Relaxed surfaces of Zn7Cu11Pd2 (P4/mmm)

Miller indices refer to the conventional cell with roughly a = 3.7 Å, c = 18.2 Å. A slab's termination, or an adsorbate's site, needn't be the most stable one. Unless it was free, the lattice is the bulk crystal's, which may come from another functional.

A (001) slab (11 Cu, 2 Pd and 7 Zn atoms), relaxed in r2SCAN with the first 8 atoms held:
20
Lattice="3.6787 0 0 0 3.6787 0 0 0 30.8823" pbc="T T F"
Zn 0 0 12.8
Cu 1.839 1.839 12.86
Cu 1.839 0 14.605
Cu 0 1.839 14.605
Zn 0 0 16.376
Cu 1.839 1.839 16.376
Cu 1.839 0 18.148
Cu 0 1.839 18.148
Zn 1.839 0 7.095
Zn 0 1.839 7.095
Pd 0 0 9.038
Zn 1.839 1.839 9.283
Cu 1.839 0 11.061
Cu 0 1.839 11.061
Cu 1.839 1.839 19.898
Zn 0 0 19.964
Cu 1.839 0 21.705
Cu 0 1.839 21.705
Pd 0 0 23.575
Zn 1.839 1.839 23.564

A (001) slab (22 Cu, 4 Pd and 14 Zn atoms), relaxed in r2SCAN:
40
Lattice="5.2025 0 0 0 5.2025 0 0 0 32.7527" pbc="T T F"
Zn 3.902 1.301 7.249
Zn 3.902 3.902 7.249
Pd 5.139 0 9.07
Pd 2.665 2.601 9.07
Zn 2.493 0 9.234
Zn 0.108 2.601 9.234
Cu 1.301 1.301 11.043
Cu 1.301 3.902 11.043
Cu 3.902 1.301 11.051
Cu 3.902 3.902 11.051
Zn 0.004 0 12.789
Zn 2.597 2.601 12.789
Cu 2.603 0 12.856
Cu 5.201 2.601 12.856
Cu 1.301 1.301 14.605
Cu 3.902 1.301 14.602
Cu 1.301 3.902 14.605
Cu 3.902 3.902 14.602
Zn 0 0 16.376
Cu 2.601 0 16.376
Cu 0 2.601 16.376
Zn 2.601 2.601 16.376
Cu 3.902 1.301 18.148
Cu 3.902 3.902 18.148
Cu 1.301 1.301 18.151
Cu 1.301 3.902 18.151
Cu 2.6 0 19.897
Cu 0.002 2.601 19.897
Zn 5.199 0 19.964
Zn 2.605 2.601 19.964
Cu 1.301 1.301 21.701
Cu 3.902 1.301 21.709
Cu 1.301 3.902 21.701
Cu 3.902 3.902 21.709
Zn 2.71 0 23.518
Zn 5.094 2.601 23.518
Pd 0.064 0 23.683
Pd 2.538 2.601 23.683
Zn 1.301 1.301 25.504
Zn 1.301 3.902 25.504

A (115) slab (55 Cu, 10 Pd and 35 Zn atoms), relaxed in r2SCAN:
100
Lattice="5.2025 0 0 2.6013 22.5921 0 0 0 23.1379" pbc="T T F"
Zn 5.203 4.332 7.015
Zn 1.283 6.804 7.049
Zn 3.918 6.804 7.052
Cu 1.31 2.091 7.296
Cu 3.892 2.092 7.296
Pd 2.601 4.506 7.336
Zn 2.601 9.278 7.29
Zn 2.602 13.655 7.31
Zn 5.203 18.073 7.29
Zn 2.601 22.48 7.253
Cu 5.203 22.475 7.342
Pd 5.203 9.07 7.359
Cu 3.901 15.864 7.444
Cu 6.504 15.864 7.444
Cu 2.601 18.07 7.43
Cu 3.902 20.269 7.413
Cu 6.504 20.269 7.414
Cu 3.911 11.457 7.452
Cu 6.493 11.457 7.452
Cu 5.202 13.672 7.466
Zn 2.602 2.822 9.33
Cu 1.282 0.622 9.385
Cu 3.922 0.622 9.383
Pd 5.204 3.082 9.427
Zn 1.301 5.344 9.375
Zn 3.903 5.344 9.375
Pd 2.602 7.581 9.364
Cu 2.602 20.987 9.442
Zn 5.203 7.775 9.529
Cu 1.321 9.964 9.504
Cu 3.883 9.963 9.505
Zn 5.203 12.137 9.507
Cu 2.602 12.217 9.501
Cu 3.909 14.385 9.495
Cu 6.497 14.384 9.495
Zn 2.601 16.586 9.491
Cu 5.203 16.608 9.483
Cu 3.907 18.797 9.472
Cu 6.499 18.797 9.473
Zn 5.203 21.039 9.461
Zn 5.202 1.337 11.454
Pd 5.203 6.082 11.532
Cu 5.203 19.513 11.528
Cu 3.9 21.731 11.523
Cu 6.506 21.732 11.522
Pd 2.601 1.534 11.605
Zn 1.301 3.808 11.569
Zn 3.902 3.808 11.569
Cu 1.303 8.478 11.615
Cu 3.899 8.477 11.616
Zn 2.601 10.666 11.567
Cu 5.202 10.696 11.61
Cu 3.9 12.893 11.577
Cu 6.505 12.892 11.578
Cu 2.601 15.104 11.569
Zn 5.203 15.104 11.569
Cu 3.9 17.316 11.56
Cu 6.505 17.315 11.56
Zn 2.601 19.543 11.571
Zn 2.602 6.28 11.684
Zn 2.601 13.623 13.647
Cu 3.908 15.825 13.643
Cu 6.496 15.824 13.643
Cu 2.601 17.992 13.637
Zn 5.202 18.072 13.631
Cu 3.882 20.245 13.634
Cu 6.522 20.245 13.633
Zn 5.202 22.433 13.609
Pd 2.6 4.534 13.711
Cu 2.6 9.222 13.696
Zn 5.202 9.17 13.677
Cu 3.906 11.412 13.665
Cu 6.498 11.412 13.666
Cu 5.202 13.6 13.655
Pd 5.202 0.036 13.774
Zn 1.301 2.272 13.763
Zn 3.901 2.273 13.763
Zn 5.201 4.795 13.808
Cu 1.319 6.995 13.753
Cu 3.882 6.994 13.755
Cu 1.301 9.94 15.725
Cu 3.901 9.939 15.724
Cu 2.601 12.139 15.708
Cu 3.901 14.345 15.694
Cu 6.504 14.344 15.694
Cu 5.203 16.537 15.672
Cu 3.912 18.752 15.686
Cu 6.494 18.752 15.686
Pd 5.203 3.111 15.802
Cu 1.291 5.525 15.842
Cu 3.911 5.525 15.842
Cu 5.202 7.734 15.796
Zn 5.202 12.136 15.848
Zn 2.601 16.554 15.828
Zn 2.601 20.931 15.848
Pd 5.202 21.139 15.779
Zn 2.602 7.729 15.885
Zn 1.318 0.812 16.089
Zn 3.886 0.813 16.086
Zn 2.601 3.285 16.122

A (113) slab (55 Cu, 10 Pd and 35 Zn atoms), relaxed in r2SCAN:
100
Lattice="5.2025 0 0 2.6013 20.0534 0 0 0 25.9206" pbc="T T F"
Zn 2.605 2.18 7.33
Cu 5.205 2.155 7.378
Cu 3.886 12.455 7.457
Cu 6.526 12.456 7.457
Zn 2.605 10.313 7.625
Cu 1.306 0.082 7.831
Cu 3.902 0.082 7.832
Pd 5.206 10.191 7.755
Zn 1.286 7.938 7.888
Zn 3.923 7.939 7.887
Zn 2.604 18 8.146
Zn 5.206 5.54 8.328
Cu 5.205 18.034 8.296
Pd 2.605 5.798 8.629
Cu 3.903 15.907 8.729
Cu 6.507 15.907 8.729
Cu 1.304 3.466 9.035
Cu 3.905 3.466 9.036
Cu 2.604 13.8 9.136
Zn 5.205 13.763 9.098
Cu 2.603 1.251 9.687
Zn 5.205 1.312 9.69
Cu 3.892 11.555 9.697
Cu 6.517 11.555 9.697
Pd 2.602 9.179 10.019
Zn 5.204 9.409 10.148
Cu 3.893 19.169 10.145
Cu 6.515 19.17 10.145
Zn 1.298 6.994 10.479
Zn 3.907 6.994 10.48
Cu 2.602 17.014 10.601
Zn 5.204 17.014 10.614
Zn 2.602 4.537 10.938
Pd 5.204 4.795 11.012
Cu 3.9 14.854 11.067
Cu 6.508 14.854 11.066
Cu 1.3 2.43 11.502
Cu 3.905 2.431 11.502
Zn 2.602 12.693 11.528
Cu 5.204 12.742 11.533
Cu 5.203 0.243 12.014
Zn 2.602 0.288 12.043
Cu 3.9 10.547 12.024
Cu 6.505 10.547 12.025
Pd 5.203 8.176 12.443
Zn 2.602 8.408 12.541
Cu 3.903 18.159 12.484
Cu 6.501 18.159 12.484
Zn 1.301 5.978 12.96
Zn 3.902 5.978 12.96
Zn 2.601 16.004 12.96
Cu 5.203 16.004 12.96
Zn 5.201 3.547 13.38
Cu 3.904 13.849 13.436
Cu 6.502 13.849 13.437
Pd 2.601 3.779 13.477
Cu 1.298 1.408 13.895
Cu 3.904 1.408 13.896
Cu 2.601 11.712 13.907
Zn 5.202 11.667 13.877
Cu 1.302 9.525 14.418
Cu 3.899 9.524 14.419
Zn 2.601 19.315 14.393
Cu 5.201 19.267 14.387
Pd 2.6 7.161 14.909
Cu 3.897 17.154 14.854
Cu 6.505 17.155 14.853
Zn 5.201 7.418 14.982
Cu 2.6 14.995 15.32
Zn 5.201 14.995 15.306
Zn 1.303 4.961 15.441
Zn 3.897 4.961 15.441
Zn 2.6 2.546 15.773
Cu 3.89 12.838 15.776
Cu 6.512 12.839 15.776
Pd 5.202 2.776 15.902
Cu 1.287 0.4 16.224
Cu 3.912 0.401 16.223
Zn 2.599 10.643 16.23
Cu 5.201 10.704 16.233
Cu 2.598 18.208 16.785
Zn 5.2 18.245 16.822
Cu 1.298 8.489 16.886
Cu 3.898 8.489 16.884
Cu 3.898 16.102 17.191
Cu 6.502 16.102 17.191
Pd 5.199 6.158 17.292
Zn 2.598 6.416 17.592
Cu 5.2 13.974 17.625
Zn 2.599 14.008 17.774
Zn 1.316 4.017 18.032
Zn 3.881 4.016 18.033
Cu 3.902 11.873 18.089
Cu 6.498 11.873 18.089
Pd 2.597 1.764 18.165
Zn 5.198 1.642 18.295
Cu 2.599 9.8 18.542
Cu 3.879 19.553 18.464
Cu 6.519 19.553 18.463
Zn 5.199 9.775 18.59

A (100) slab (33 Cu, 6 Pd and 21 Zn atoms), relaxed in r2SCAN with the first 20 atoms held:
60
Lattice="3.6787 0 0 0 18.4727 0 0 0 23.4768" pbc="T T F"
Cu 1.839 0 10.819
Cu 0 1.772 10.819
Cu 1.839 3.516 10.819
Cu 0 5.321 10.819
Zn 1.839 7.085 10.819
Zn 0 9.236 10.819
Zn 1.839 11.388 10.819
Cu 0 13.152 10.819
Cu 1.839 14.956 10.819
Cu 0 16.701 10.819
Zn 0 0 12.658
Cu 1.839 1.772 12.658
Zn 0 3.576 12.658
Cu 1.839 5.321 12.658
Pd 0 7.366 12.658
Zn 1.839 9.236 12.658
Pd 0 11.107 12.658
Cu 1.839 13.152 12.658
Zn 0 14.896 12.658
Cu 1.839 16.701 12.658
Zn 0 9.236 6.979
Zn 1.839 7.104 7.107
Zn 1.839 11.368 7.107
Cu 1.839 0 7.247
Cu 0 1.789 7.255
Cu 1.839 3.552 7.251
Cu 0 5.325 7.26
Cu 0 13.148 7.26
Cu 1.839 14.921 7.251
Cu 0 16.684 7.255
Zn 1.839 9.236 8.894
Zn 0 0 8.988
Cu 1.839 1.78 8.993
Zn 0 3.582 9.012
Cu 1.839 5.367 8.985
Pd 0 7.405 8.95
Pd 0 11.067 8.95
Cu 1.839 13.105 8.985
Zn 0 14.89 9.012
Cu 1.839 16.692 8.993
Cu 1.839 0 14.478
Cu 0 1.775 14.473
Cu 1.839 3.54 14.481
Cu 0 5.36 14.485
Zn 1.839 7.149 14.513
Zn 1.839 11.323 14.513
Cu 0 13.112 14.485
Cu 1.839 14.933 14.481
Cu 0 16.697 14.473
Zn 0 9.236 14.557
Cu 1.839 1.777 16.205
Cu 1.839 5.351 16.222
Cu 1.839 13.122 16.222
Cu 1.839 16.696 16.205
Zn 0 0 16.31
Zn 0 3.59 16.287
Pd 0 7.382 16.284
Pd 0 11.091 16.284
Zn 0 14.882 16.287
Zn 1.839 9.236 16.589
